Relaxed structures from a DFT study of interstitial H in amorphous In-Zn oxide (In:Zn = 1:1)

They can include metastable forms and reference structures, such as a clean host or a free molecule. Learned potentials proposed many of the starting structures, and made any amorphous part.

A periodic cell (HIn36O90Zn36, charge +1), relaxed in HSE06:
163
Lattice="12.8149 0 0 0 12.8149 0 0 0 12.8149" pbc="T T T"
O 7.969 9.591 0.121
O 11.262 11.981 0.282
O 1.18 11.608 0.409
O 3.047 9.296 0.557
In 9.88 10.434 0.592
In 5.203 12.615 0.676
O 6.45 1.477 0.784
Zn 4.884 8.981 0.921
Zn 11.715 1.98 1.341
O 8.706 3.519 1.259
Zn 7.58 5.075 1.306
In 4.625 5.521 1.325
O 0.685 6.32 1.298
O 3.867 3.504 1.448
O 11.514 3.913 1.474
O 8.299 6.855 1.469
In 10.42 7.096 1.549
O 5.554 10.777 1.536
Zn 12.683 12.343 1.606
In 8.346 0.873 1.669
O 5.544 7.436 1.834
Zn 2.136 10.476 1.771
O 10.783 9.048 1.858
O 8.831 11.696 1.939
Zn 7.376 10.446 1.992
In 2.297 2.111 2.054
O 0.395 1.252 2.32
O 4.065 0.926 2.363
In 5.543 2.517 2.44
O 10.17 1.445 2.516
O 6.157 4.567 2.535
Zn 1.625 7.255 2.708
In 12.697 4.941 2.869
Zn 7.28 7.703 2.902
In 9.86 3.557 2.983
O 3.366 6.211 2.968
O 1.13 9.077 2.96
O 10.726 5.902 3.148
O 12.036 11.482 3.151
O 1.522 3.571 3.333
Zn 12.028 9.526 3.312
O 7.146 1.459 3.378
O 2.441 11.514 3.428
H 5.778 11.525 3.478
O 7.653 9.44 3.608
Zn 4.653 7.472 3.651
Zn 10.485 12.652 3.672
Zn 3.704 0.053 4.138
O 11.58 3.48 4.151
Zn 0.157 2.112 4.259
O 0.882 6.118 4.304
O 8.529 4.439 4.421
In 2.789 4.799 4.423
Zn 2.364 9.725 4.374
O 5.704 11.791 4.41
O 6.392 6.95 4.495
O 4.099 9.014 4.521
O 4.623 3.692 4.608
In 6.406 4.851 4.554
In 0.638 12.104 4.589
O 1.738 1.056 4.824
Zn 9.758 6.114 4.759
O 11.792 0.563 5.037
O 11.163 9.681 5.066
In 9.135 9.869 5.074
O 9.133 12.21 5.064
In 7.298 0.456 5.193
In 5.65 9.905 5.487
O 9.187 7.679 5.716
O 1.198 10.459 5.759
O 4.276 0.89 5.862
Zn 11.298 3.631 6.053
O 7.106 2.333 6.235
Zn 5.071 2.637 6.179
O 2.792 5.709 6.309
In 0.636 5.991 6.412
O 7.511 9.773 6.406
O 0.277 3.94 6.532
O 10.224 5.223 6.478
In 7.227 7.352 6.484
Zn 12.425 9.524 6.526
Zn 2.405 1.12 6.604
In 8.506 3.883 6.558
O 6.742 5.212 6.591
In 10.644 0.304 6.742
O 10.11 2.357 7.025
O 12.346 7.607 7.137
O 4.55 10.68 7.079
O 5.437 8.115 7.193
Zn 2.556 10.507 7.243
O 6.874 12.703 7.207
Zn 3.697 7.251 7.286
Zn 4.851 12.534 7.311
In 10.336 7.051 7.586
O 9.837 11.461 7.701
O 12.441 0.681 7.808
Zn 0.269 2.497 7.843
O 2.463 8.655 7.803
Zn 7.917 11.197 7.79
O 2.437 12.391 7.83
O 2.271 2.731 7.901
O 5.154 3.047 8.096
Zn 2.617 4.692 8.131
Zn 5.654 4.964 8.22
O 8.264 6.877 8.241
O 12.734 10.217 8.373
In 6.903 1.796 8.468
Zn 5.326 9.562 8.497
O 8.272 3.74 8.627
O 1.052 5.859 8.592
O 4.009 5.931 8.766
O 10.196 8.691 9.026
In 0.744 12.229 9.034
O 5.003 0.539 9.092
In 1.009 8.032 9.06
In 9.965 2.63 9.246
In 10.872 10.607 9.235
O 8.739 0.945 9.344
In 3.531 1.937 9.316
O 7.229 10.017 9.328
O 12.009 3.107 9.443
Zn 8.262 8.437 9.365
Zn 12.379 5.103 9.54
O 10.643 5.958 9.466
In 8.43 5.476 9.89
O 6.269 5.505 10.041
O 4.667 10.178 10.235
O 1.67 1.027 10.293
O 11.697 12.193 10.37
Zn 4.822 12.142 10.483
O 1.414 10.78 10.576
O 6.686 2.243 10.651
O 3.747 3.436 10.663
In 4.489 6.641 10.732
O 0.037 7.663 10.848
O 2.665 7.754 10.784
Zn 7.718 0.443 10.924
Zn 5.611 3.858 10.899
In 10.749 7.641 10.893
O 8.569 7.322 10.998
In 0.536 2.571 11.114
O 9.393 3.885 11.102
In 6.592 9.993 11.348
O 0.276 4.664 11.442
In 2.985 9.763 11.384
O 10.836 9.705 11.565
O 6.473 12.025 11.649
Zn 10.681 0.479 11.731
In 12.582 10.84 11.821
O 5.714 8.115 11.897
Zn 2.077 0.224 12.117
In 1.323 6.492 12.13
O 3.768 12.211 12.095
O 11.633 2.135 12.186
In 7.832 2.911 12.269
In 11.065 4.323 12.314
O 8.917 1.008 12.377
Zn 3.193 3.596 12.437
O 3.411 5.682 12.395
O 10.79 6.35 12.543
Zn 7.546 7.604 12.615
O 6.353 4.542 12.653
O 1.875 2.132 12.777

A periodic cell (HIn36O90Zn36, charge +1), relaxed in r2SCAN:
163
Lattice="12.8149 0 0 0 12.8149 0 0 0 12.8149" pbc="T T T"
O 11.163 11.96 0.329
O 1.149 11.587 0.447
O 3.01 9.222 0.588
In 5.198 12.609 0.595
In 9.725 10.44 0.663
O 6.443 1.504 0.788
Zn 4.886 8.928 0.88
Zn 7.413 5.332 1.086
Zn 11.707 1.967 1.318
O 0.677 6.338 1.312
O 5.599 10.706 1.293
O 8.499 3.571 1.438
In 4.503 5.53 1.384
O 3.819 3.487 1.475
O 11.417 3.9 1.466
O 8.304 6.949 1.473
In 10.448 7.123 1.562
Zn 12.617 12.333 1.602
In 8.323 0.815 1.682
O 5.533 7.401 1.84
Zn 2.157 10.459 1.789
O 10.744 9.086 1.911
H 7.736 3.388 2.018
In 2.272 2.013 2.108
O 8.665 11.65 2.063
O 4.079 0.85 2.297
O 0.34 1.232 2.345
O 6.179 4.573 2.448
O 10.153 1.459 2.509
In 5.455 2.498 2.493
Zn 6.957 10.911 2.637
Zn 1.6 7.281 2.747
In 12.699 4.945 2.839
Zn 7.267 7.806 2.885
O 3.336 6.236 3.028
O 1.121 9.099 2.999
In 9.912 3.562 3.065
O 10.723 5.89 3.152
O 12.044 11.492 3.183
O 1.507 3.578 3.286
Zn 12.023 9.542 3.343
O 7.222 1.643 3.37
O 2.526 11.504 3.43
Zn 4.658 7.486 3.683
Zn 10.52 12.683 3.703
O 7.528 9.462 3.795
Zn 4.06 12.611 4.019
O 11.624 3.512 4.198
O 5.957 11.834 4.221
Zn 0.154 2.144 4.318
O 0.867 6.123 4.309
O 8.539 4.456 4.421
In 2.764 4.76 4.44
Zn 2.395 9.717 4.405
O 4.64 3.629 4.522
In 6.417 4.855 4.501
O 6.405 6.952 4.474
O 4.154 9.065 4.503
In 0.708 12.146 4.565
O 1.748 1.141 4.779
Zn 9.768 6.144 4.763
O 11.818 0.584 5.058
O 11.188 9.691 5.099
O 9.165 12.231 5.079
In 7.297 0.469 5.159
In 9.162 9.886 5.197
In 5.783 10.02 5.338
O 9.196 7.687 5.723
O 4.363 0.818 5.761
O 1.217 10.481 5.761
Zn 5.077 2.612 6.144
Zn 11.329 3.63 6.115
O 7.108 2.331 6.221
O 2.81 5.679 6.312
In 0.639 6.014 6.42
Zn 2.495 1.066 6.513
O 0.321 3.934 6.539
O 10.243 5.222 6.472
In 7.21 7.363 6.486
Zn 12.447 9.551 6.547
O 7.514 9.738 6.511
In 8.509 3.889 6.559
O 6.728 5.191 6.561
In 10.63 0.271 6.746
O 10.119 2.35 7.018
O 4.615 10.641 6.998
O 12.347 7.631 7.153
Zn 2.63 10.494 7.203
O 6.94 12.702 7.224
Zn 3.682 7.221 7.319
O 5.441 7.982 7.347
Zn 4.924 12.493 7.254
In 10.341 7.044 7.603
O 9.851 11.379 7.675
O 12.413 0.655 7.847
Zn 0.305 2.436 7.802
O 2.287 2.685 7.834
O 2.453 8.649 7.754
O 2.461 12.379 7.792
Zn 7.922 11.185 7.861
O 5.138 3.037 8.055
Zn 2.588 4.637 8.115
Zn 5.61 4.98 8.159
O 8.271 6.836 8.235
In 6.919 1.775 8.439
O 12.727 10.185 8.408
Zn 5.363 9.538 8.462
O 8.295 3.687 8.635
O 1.068 5.871 8.589
O 3.955 5.864 8.783
O 5.015 0.506 9.021
O 10.165 8.665 9.035
In 0.757 12.183 9.029
In 1 8.084 9.07
In 10.02 2.594 9.246
O 8.811 0.892 9.349
In 3.523 1.886 9.271
O 7.232 10.011 9.346
In 10.845 10.586 9.293
O 12.063 3.1 9.426
Zn 8.217 8.401 9.371
Zn 12.412 5.097 9.517
O 10.659 5.905 9.486
In 8.42 5.424 9.885
O 6.253 5.476 9.984
O 4.652 10.169 10.186
O 1.694 0.98 10.277
Zn 4.775 12.13 10.41
O 11.699 12.187 10.408
O 6.656 2.195 10.585
O 1.388 10.762 10.602
O 3.719 3.366 10.665
In 4.497 6.643 10.71
Zn 5.58 3.827 10.781
O 2.667 7.768 10.773
Zn 7.758 0.398 10.872
In 10.731 7.631 10.899
O 0.028 7.667 10.867
O 8.563 7.245 10.975
In 0.579 2.543 11.102
O 9.384 3.841 11.158
O 0.321 4.653 11.443
In 2.997 9.786 11.417
In 6.54 10.038 11.366
O 10.805 9.693 11.57
O 6.431 12.1 11.582
Zn 10.674 0.461 11.729
O 5.697 8.088 11.888
In 12.543 10.793 11.872
O 3.725 12.104 12.04
Zn 2.051 0.167 12.113
In 1.348 6.513 12.126
O 11.648 2.119 12.172
In 7.778 2.85 12.23
In 11.127 4.333 12.255
O 8.909 1.009 12.399
Zn 3.209 3.529 12.449
O 3.409 5.646 12.39
O 6.406 4.464 12.542
O 10.782 6.341 12.558
Zn 7.577 7.673 12.562
O 8.037 9.564 12.704
O 1.883 2.06 12.798

A periodic cell (HIn36O90Zn36, charge +1), relaxed in HSE06:
163
Lattice="12.8149 0 0 0 12.8149 0 0 0 12.8149" pbc="T T T"
O 11.153 11.949 0.334
O 1.132 11.607 0.442
O 3.021 9.264 0.549
In 5.213 12.604 0.583
In 9.722 10.433 0.658
O 6.448 1.481 0.791
Zn 4.887 8.945 0.865
Zn 7.408 5.293 1.121
Zn 11.694 1.982 1.329
O 0.728 6.294 1.301
O 5.607 10.721 1.296
In 4.464 5.546 1.424
O 3.82 3.5 1.477
O 8.498 3.552 1.465
O 11.407 3.914 1.466
O 8.275 6.941 1.454
In 10.402 7.121 1.56
Zn 12.611 12.335 1.611
In 8.323 0.812 1.686
O 5.496 7.408 1.844
Zn 2.146 10.469 1.766
O 10.717 9.073 1.908
H 7.754 3.319 2.044
O 8.648 11.65 2.031
In 2.269 2.032 2.091
O 4.067 0.877 2.298
O 0.343 1.245 2.331
O 10.14 1.462 2.521
In 5.457 2.495 2.461
O 6.145 4.572 2.452
Zn 6.954 10.919 2.653
In 12.698 4.938 2.833
Zn 1.578 7.269 2.754
Zn 7.236 7.801 2.873
O 1.117 9.096 2.98
In 9.916 3.564 3.07
O 10.719 5.899 3.142
O 3.329 6.243 3.066
O 12.05 11.5 3.197
O 1.516 3.578 3.291
Zn 12.008 9.549 3.332
O 7.204 1.639 3.363
O 2.52 11.508 3.421
Zn 4.66 7.492 3.708
Zn 10.521 12.692 3.729
O 7.53 9.454 3.784
Zn 4.049 12.633 4.016
O 11.626 3.509 4.186
O 5.957 11.842 4.24
Zn 0.152 2.125 4.303
O 0.844 6.106 4.307
O 8.537 4.441 4.418
In 2.763 4.755 4.446
Zn 2.397 9.726 4.375
O 4.64 3.657 4.548
In 6.42 4.845 4.5
O 6.408 6.932 4.471
O 4.162 9.081 4.513
In 0.709 12.134 4.576
O 1.728 1.117 4.801
Zn 9.766 6.135 4.763
O 11.817 0.569 5.081
O 11.163 9.679 5.093
O 9.151 12.23 5.085
In 7.302 0.472 5.162
In 9.145 9.866 5.173
In 5.775 10.038 5.349
O 9.182 7.678 5.725
O 1.216 10.467 5.748
O 4.349 0.825 5.773
Zn 5.088 2.607 6.145
Zn 11.316 3.631 6.102
O 7.122 2.326 6.223
O 2.786 5.684 6.303
In 0.626 5.994 6.411
Zn 2.489 1.057 6.53
O 10.227 5.219 6.471
In 7.208 7.352 6.482
Zn 12.445 9.537 6.534
O 7.513 9.75 6.489
O 0.296 3.933 6.559
In 8.504 3.889 6.562
O 6.738 5.188 6.554
In 10.641 0.281 6.769
O 10.117 2.35 7.021
O 4.612 10.648 7.002
O 12.338 7.609 7.137
Zn 2.618 10.486 7.207
O 6.935 12.714 7.231
Zn 3.683 7.222 7.33
O 5.447 7.984 7.324
Zn 4.921 12.501 7.261
In 10.334 7.039 7.602
O 9.861 11.411 7.708
Zn 0.306 2.442 7.831
O 2.293 2.689 7.847
O 2.45 8.643 7.782
Zn 7.933 11.19 7.842
O 2.437 12.362 7.799
O 12.414 0.656 7.865
O 5.16 3.035 8.061
Zn 2.59 4.65 8.105
Zn 5.626 4.975 8.169
O 8.273 6.844 8.229
In 6.924 1.774 8.442
Zn 5.376 9.542 8.449
O 12.736 10.181 8.401
O 8.305 3.707 8.634
O 1.059 5.863 8.575
O 3.966 5.866 8.786
O 4.99 0.518 9.029
In 0.985 8.045 9.045
O 10.186 8.666 9.036
In 0.757 12.188 9.036
In 10.013 2.611 9.237
In 3.53 1.911 9.281
O 7.23 9.999 9.332
In 10.87 10.578 9.282
O 8.815 0.921 9.354
O 12.046 3.1 9.443
Zn 8.244 8.404 9.374
Zn 12.407 5.095 9.521
O 10.659 5.917 9.477
In 8.425 5.435 9.88
O 6.258 5.486 9.994
O 4.648 10.165 10.189
O 1.681 1.004 10.275
Zn 4.774 12.127 10.412
O 11.694 12.173 10.41
O 6.69 2.194 10.582
O 1.39 10.785 10.618
O 3.752 3.366 10.676
In 4.503 6.632 10.717
Zn 5.612 3.819 10.795
O 0.04 7.617 10.835
O 2.673 7.74 10.787
Zn 7.757 0.411 10.88
In 10.748 7.628 10.898
O 8.589 7.237 10.969
In 0.559 2.538 11.113
O 9.411 3.858 11.154
In 6.544 10.037 11.342
O 0.319 4.643 11.445
In 2.984 9.76 11.377
O 10.848 9.673 11.578
O 6.439 12.083 11.566
Zn 10.68 0.46 11.742
O 5.704 8.095 11.872
In 12.542 10.812 11.873
O 3.74 12.162 12.044
Zn 2.053 0.178 12.106
In 1.354 6.497 12.118
O 11.645 2.123 12.182
In 7.824 2.853 12.217
In 11.136 4.349 12.261
O 8.911 1.018 12.409
Zn 3.208 3.541 12.447
O 3.432 5.65 12.402
O 6.477 4.437 12.522
Zn 7.582 7.68 12.538
O 10.808 6.355 12.57
O 8.059 9.571 12.652
O 1.876 2.082 12.795

A periodic cell (HIn36O90Zn36, charge +1), relaxed in r2SCAN:
163
Lattice="12.8149 0 0 0 12.8149 0 0 0 12.8149" pbc="T T T"
O 1.84 2.099 0.036
O 1.15 11.504 0.345
O 11.177 11.877 0.269
O 3.059 9.229 0.642
In 9.683 10.414 0.595
In 5.194 12.605 0.6
O 6.479 1.475 0.77
Zn 4.935 8.929 0.902
O 8.845 3.642 1.118
Zn 7.628 5.128 1.286
In 4.67 5.5 1.295
O 0.633 6.379 1.325
O 5.583 10.723 1.33
Zn 11.922 1.991 1.384
O 3.865 3.482 1.504
O 11.531 3.906 1.534
O 8.35 6.9 1.518
In 10.493 7.106 1.541
Zn 12.61 12.272 1.527
In 8.377 0.785 1.613
O 10.864 9.094 1.697
O 5.616 7.409 1.826
Zn 2.192 10.49 1.789
O 8.664 11.616 2.02
In 2.322 2.039 2.19
O 4.155 0.879 2.318
O 0.474 1.075 2.344
O 10.249 1.352 2.403
In 5.593 2.512 2.449
O 6.228 4.562 2.526
Zn 6.97 10.907 2.642
Zn 1.68 7.284 2.681
In 9.834 3.362 2.936
In 12.659 5.01 2.915
O 3.407 6.224 2.938
Zn 7.332 7.792 2.913
O 1.17 9.105 2.956
Zn 12.079 9.573 3.147
O 12.046 11.499 3.167
O 7.375 1.639 3.346
O 1.461 3.586 3.329
O 10.924 6.272 3.342
O 2.535 11.565 3.411
Zn 4.663 7.528 3.608
Zn 10.547 12.695 3.693
O 7.523 9.47 3.818
Zn 4.091 12.638 4.024
O 11.479 3.542 4.17
O 5.97 11.858 4.23
O 8.524 4.433 4.31
O 0.972 6.146 4.301
In 2.795 4.799 4.384
Zn 2.372 9.768 4.391
O 4.601 3.621 4.54
In 6.305 4.9 4.547
H 9.091 5.197 4.541
O 6.383 6.986 4.488
O 4.125 9.089 4.455
In 0.716 12.277 4.466
Zn 0.198 2.378 4.612
O 1.745 1.236 4.848
Zn 10.867 7.436 4.837
O 11.142 9.465 4.899
O 11.811 0.649 5.049
In 7.313 0.484 5.148
O 9.183 12.214 5.061
In 5.74 10.029 5.322
In 9.111 9.968 5.269
O 1.155 10.548 5.698
O 4.32 0.797 5.796
O 9.18 7.81 5.806
Zn 11.179 3.73 6.087
O 7.041 2.352 6.162
Zn 5.01 2.601 6.152
O 2.82 5.623 6.328
O 0.251 3.809 6.376
In 0.66 5.946 6.401
Zn 12.473 9.465 6.433
O 10.019 5.177 6.474
In 7.191 7.386 6.478
O 12.027 7.447 6.518
O 7.424 9.796 6.543
Zn 2.464 1.036 6.578
In 8.406 3.873 6.605
O 6.662 5.198 6.573
In 10.627 0.284 6.739
O 10.065 2.333 7.034
O 4.558 10.637 6.993
Zn 2.575 10.489 7.153
O 6.927 12.736 7.223
Zn 3.629 7.218 7.322
O 5.392 7.977 7.341
Zn 4.926 12.477 7.263
In 10.22 6.931 7.607
O 9.841 11.326 7.596
O 2.319 8.618 7.66
O 12.392 0.631 7.846
Zn 0.231 2.439 7.803
O 2.413 12.345 7.837
O 2.206 2.71 7.911
Zn 7.896 11.223 7.893
O 5.084 3.027 8.063
Zn 2.533 4.661 8.166
Zn 5.548 4.969 8.198
O 8.15 6.802 8.264
O 12.663 10.066 8.307
Zn 5.358 9.54 8.447
In 6.859 1.781 8.483
O 0.944 5.92 8.521
O 8.174 3.637 8.66
O 3.892 5.887 8.818
O 4.976 0.51 9.031
O 10.135 8.583 8.989
In 0.711 12.159 9.042
In 9.96 2.581 9.242
In 10.807 10.51 9.236
O 8.751 0.859 9.327
In 3.482 1.893 9.308
In 1.12 8.339 9.296
O 12.025 3.087 9.418
Zn 8.186 8.373 9.387
O 7.233 10.01 9.353
O 10.595 5.868 9.471
Zn 12.372 5.109 9.572
In 8.345 5.391 9.903
O 6.184 5.432 10.028
O 4.639 10.162 10.187
O 1.645 0.938 10.331
Zn 4.771 12.117 10.413
O 11.726 12.105 10.366
O 1.327 10.441 10.466
O 6.622 2.193 10.657
O 3.686 3.345 10.72
In 4.46 6.642 10.741
O 2.659 7.81 10.829
Zn 7.729 0.389 10.884
Zn 5.54 3.817 10.915
In 10.684 7.571 10.886
O 12.805 7.638 10.9
O 8.512 7.212 10.993
In 0.54 2.56 11.108
O 9.359 3.787 11.068
O 10.731 9.669 11.448
In 6.537 9.997 11.365
O 0.242 4.643 11.458
In 3.026 9.847 11.506
O 6.405 12.066 11.59
Zn 10.713 0.429 11.731
In 12.517 10.675 11.826
O 5.675 8.064 11.89
O 3.685 12.097 12.043
Zn 2.04 0.236 12.197
O 11.652 2.087 12.229
In 1.294 6.468 12.158
O 8.926 0.951 12.342
In 7.783 2.862 12.274
In 10.963 4.235 12.37
O 3.37 5.643 12.402
Zn 3.151 3.558 12.505
O 10.741 6.277 12.545
Zn 7.535 7.572 12.625
O 6.334 4.539 12.668
O 7.988 9.489 12.733

A periodic cell (HIn36O90Zn36, charge +1), relaxed in HSE06:
163
Lattice="12.8149 0 0 0 12.8149 0 0 0 12.8149" pbc="T T T"
O 1.843 2.109 0.023
O 11.166 11.877 0.276
O 1.137 11.534 0.352
O 3.075 9.263 0.628
In 9.672 10.436 0.613
In 5.204 12.59 0.588
O 6.464 1.451 0.762
Zn 4.945 8.937 0.898
O 8.745 3.558 1.205
Zn 7.597 5.101 1.312
In 4.647 5.497 1.318
O 0.689 6.332 1.3
O 5.606 10.728 1.321
Zn 11.875 2.023 1.386
O 3.858 3.484 1.501
O 11.479 3.944 1.511
O 8.328 6.88 1.492
In 10.45 7.116 1.527
Zn 12.604 12.293 1.546
In 8.361 0.822 1.632
O 10.822 9.095 1.702
O 5.589 7.4 1.826
Zn 2.174 10.495 1.779
O 8.633 11.645 1.995
In 2.309 2.048 2.167
O 4.129 0.887 2.31
O 0.449 1.121 2.321
O 10.225 1.365 2.438
In 5.582 2.498 2.414
O 6.186 4.547 2.542
Zn 1.666 7.269 2.679
Zn 6.961 10.924 2.669
In 9.838 3.385 2.941
In 12.659 5.005 2.891
Zn 7.308 7.77 2.9
O 1.158 9.095 2.936
O 3.403 6.22 2.956
Zn 12.063 9.58 3.14
O 12.049 11.509 3.181
O 1.467 3.582 3.325
O 10.946 6.294 3.303
O 7.295 1.585 3.357
O 2.517 11.559 3.416
Zn 4.666 7.518 3.626
Zn 10.541 12.707 3.726
O 7.532 9.451 3.788
Zn 4.077 12.65 4.022
O 11.488 3.547 4.145
O 8.515 4.415 4.313
O 0.956 6.123 4.292
O 5.953 11.837 4.262
In 2.789 4.797 4.384
Zn 2.367 9.762 4.365
O 6.388 6.957 4.484
O 4.127 9.085 4.463
In 0.706 12.248 4.5
Zn 0.202 2.364 4.595
O 4.586 3.65 4.585
In 6.299 4.881 4.554
H 9.076 5.159 4.6
Zn 10.856 7.414 4.834
O 1.722 1.196 4.86
O 11.122 9.448 4.894
O 11.803 0.628 5.081
O 9.165 12.19 5.076
In 7.303 0.463 5.164
In 9.091 9.94 5.213
In 5.721 10.02 5.348
O 1.151 10.517 5.694
O 4.309 0.803 5.807
O 9.167 7.798 5.799
Zn 11.163 3.722 6.063
O 7.06 2.334 6.179
Zn 5.027 2.593 6.162
O 2.806 5.638 6.312
O 0.231 3.793 6.364
O 9.996 5.17 6.448
In 0.651 5.918 6.387
Zn 12.468 9.438 6.435
In 7.194 7.365 6.467
O 12.019 7.416 6.509
O 7.436 9.807 6.509
Zn 2.459 1.035 6.588
In 8.4 3.862 6.623
O 6.675 5.189 6.57
In 10.638 0.295 6.775
O 10.067 2.336 7.048
O 4.556 10.647 7.003
Zn 2.567 10.486 7.161
O 6.924 12.74 7.242
Zn 3.63 7.223 7.323
O 5.399 7.996 7.286
Zn 4.926 12.487 7.271
In 10.213 6.917 7.595
O 2.332 8.624 7.702
O 9.859 11.377 7.67
Zn 0.234 2.461 7.819
O 2.388 12.33 7.839
O 12.4 0.647 7.861
O 2.222 2.707 7.909
Zn 7.917 11.217 7.869
O 5.114 3.027 8.077
Zn 2.549 4.676 8.148
Zn 5.572 4.968 8.214
O 8.153 6.803 8.254
O 12.676 10.067 8.312
Zn 5.37 9.54 8.435
In 6.87 1.779 8.496
O 0.953 5.866 8.481
O 8.19 3.658 8.675
O 3.919 5.899 8.818
O 4.957 0.523 9.041
O 10.16 8.579 8.97
In 0.708 12.181 9.047
In 9.959 2.606 9.248
O 8.753 0.903 9.348
In 3.499 1.923 9.307
In 1.135 8.388 9.322
O 7.229 9.992 9.333
In 10.838 10.499 9.251
O 12.013 3.091 9.436
Zn 8.219 8.376 9.373
O 10.598 5.867 9.453
Zn 12.387 5.128 9.565
In 8.355 5.406 9.903
O 6.199 5.448 10.046
O 4.642 10.157 10.188
O 1.65 0.952 10.327
Zn 4.773 12.112 10.409
O 11.746 12.114 10.374
O 1.328 10.425 10.491
O 6.647 2.207 10.663
O 3.707 3.35 10.722
In 4.471 6.645 10.745
O 0.011 7.543 10.832
O 2.671 7.808 10.846
Zn 7.726 0.415 10.91
Zn 5.559 3.822 10.927
In 10.709 7.572 10.864
O 8.546 7.213 10.977
In 0.534 2.545 11.105
O 9.377 3.823 11.098
In 6.549 10.001 11.339
O 10.799 9.66 11.419
O 0.266 4.627 11.452
In 3.043 9.845 11.5
O 6.409 12.054 11.572
Zn 10.71 0.444 11.752
In 12.524 10.721 11.835
O 5.69 8.081 11.877
O 3.694 12.106 12.046
In 1.318 6.458 12.141
Zn 2.056 0.247 12.191
O 11.654 2.106 12.226
In 7.806 2.877 12.273
In 11.028 4.278 12.325
O 8.925 0.97 12.364
O 3.396 5.651 12.399
Zn 3.154 3.565 12.498
O 10.772 6.308 12.541
Zn 7.552 7.588 12.594
O 6.341 4.519 12.677
O 8.033 9.504 12.664

A periodic cell (HIn36O90Zn36, charge -1), relaxed in r2SCAN:
163
Lattice="12.8149 0 0 0 12.8149 0 0 0 12.8149" pbc="T T T"
O 2.435 5.519 0.179
O 1.158 11.575 0.424
O 11.181 11.859 0.373
O 3.102 9.342 0.566
In 5.188 12.693 0.6
O 6.482 1.55 0.749
Zn 4.966 9.005 0.832
In 9.804 10.346 0.894
O 8.972 3.772 1.029
Zn 7.581 5.213 1.144
O 5.701 10.791 1.228
In 4.335 5.655 1.273
Zn 11.817 1.922 1.401
O 3.853 3.521 1.415
O 8.378 6.965 1.446
O 11.718 3.836 1.507
In 10.64 7.158 1.582
Zn 12.648 12.308 1.593
In 8.33 0.853 1.661
O 0.079 6.68 1.693
O 5.518 7.492 1.839
Zn 2.187 10.5 1.776
In 2.311 2.103 2.083
O 8.719 11.705 2.141
O 4.127 0.936 2.288
O 0.451 1.156 2.412
In 5.551 2.632 2.372
O 6.131 4.712 2.376
O 10.473 9.02 2.39
O 10.163 1.471 2.471
Zn 6.984 10.976 2.641
Zn 7.321 7.822 2.835
In 9.829 3.589 2.944
Zn 1.523 7.314 2.88
In 12.606 4.944 3.036
O 3.276 6.327 3.04
O 1.133 9.169 3.013
O 10.567 5.774 3.128
O 12.031 11.48 3.169
O 7.224 1.667 3.342
O 1.501 3.597 3.338
O 2.557 11.558 3.408
Zn 12.038 9.543 3.457
Zn 4.679 7.548 3.626
Zn 10.487 12.677 3.648
O 7.509 9.499 3.777
Zn 4.052 12.713 4.005
O 11.516 3.445 4.2
O 5.932 11.873 4.194
Zn 0.158 2.171 4.363
O 8.473 4.438 4.385
In 2.783 4.8 4.434
In 6.394 4.939 4.436
O 0.853 6.13 4.412
Zn 2.451 9.776 4.378
O 4.645 3.701 4.511
O 6.425 7.033 4.467
In 0.706 12.17 4.535
O 4.16 9.049 4.582
Zn 9.689 6.147 4.743
O 1.722 1.151 4.876
O 11.806 0.583 5.011
O 9.127 12.276 5.038
In 7.261 0.507 5.137
O 11.219 9.774 5.213
In 9.179 9.891 5.154
In 5.793 10.074 5.31
O 9.203 7.714 5.711
O 1.258 10.502 5.719
O 4.345 0.846 5.763
Zn 5.029 2.654 6.114
Zn 11.269 3.652 6.1
O 7.045 2.345 6.216
O 2.821 5.646 6.338
O 0.284 3.88 6.495
In 8.459 3.896 6.497
O 10.187 5.237 6.46
O 6.718 5.252 6.522
In 0.645 5.965 6.503
In 7.211 7.418 6.5
O 7.502 9.742 6.484
Zn 2.496 1.058 6.582
Zn 12.584 9.466 6.551
In 10.601 0.285 6.661
O 10.07 2.338 6.961
O 4.607 10.616 7.002
O 12.321 7.582 7.124
Zn 2.609 10.432 7.206
O 6.856 12.708 7.19
Zn 3.725 7.218 7.272
Zn 4.839 12.488 7.267
O 5.473 7.955 7.499
O 9.767 11.387 7.519
In 10.348 7.08 7.597
O 2.334 8.539 7.608
Zn 0.271 2.397 7.781
Zn 7.861 11.219 7.831
O 2.489 12.327 7.803
O 12.35 0.611 7.872
O 2.252 2.663 7.885
O 5.059 3.105 8.025
Zn 2.659 4.597 8.127
Zn 5.62 5.008 8.129
O 8.308 6.937 8.247
O 12.777 10.329 8.292
In 6.849 1.82 8.411
Zn 5.404 9.585 8.499
O 8.253 3.702 8.558
O 1.058 5.722 8.646
O 3.953 5.888 8.781
O 4.953 0.598 8.99
In 10.891 10.664 9.025
In 0.788 12.18 9.035
O 8.755 0.865 9.244
In 9.967 2.562 9.169
In 1.353 7.791 9.248
O 10.242 8.742 9.189
In 3.514 2.003 9.377
O 12.014 3.022 9.362
O 10.656 5.952 9.443
O 7.302 10.056 9.355
Zn 8.277 8.439 9.47
Zn 12.324 5.011 9.574
In 8.449 5.424 9.844
O 6.314 5.497 9.906
O 4.722 10.316 10.172
O 1.636 0.993 10.29
Zn 4.788 12.245 10.408
O 6.645 2.235 10.54
O 11.577 11.988 10.473
In 4.709 6.8 10.613
O 2.994 7.971 10.574
O 1.366 10.755 10.612
Zn 7.746 0.444 10.797
O 3.735 3.455 10.791
Zn 5.597 3.913 10.898
O 0.13 7.558 10.897
In 10.791 7.598 10.945
O 9.416 3.762 10.966
O 8.637 7.211 11.009
In 0.389 2.465 11.125
In 3.065 9.896 11.399
In 6.637 10.177 11.392
O 12.805 4.498 11.473
O 6.414 12.208 11.575
Zn 10.62 0.308 11.794
O 5.859 8.266 11.862
In 12.539 10.644 11.906
O 3.718 12.211 12.033
Zn 2.005 0.196 12.136
In 7.856 2.83 12.196
O 11.543 1.967 12.254
H 4.737 5.917 12.251
O 11.112 9.22 12.302
O 8.875 0.93 12.363
Zn 2.869 3.722 12.456
In 10.81 4.148 12.478
O 6.639 4.466 12.456
In 0.606 6.271 12.504
O 10.989 6.247 12.581
Zn 7.673 7.741 12.598
O 8.208 9.646 12.621
O 1.772 2.074 12.804
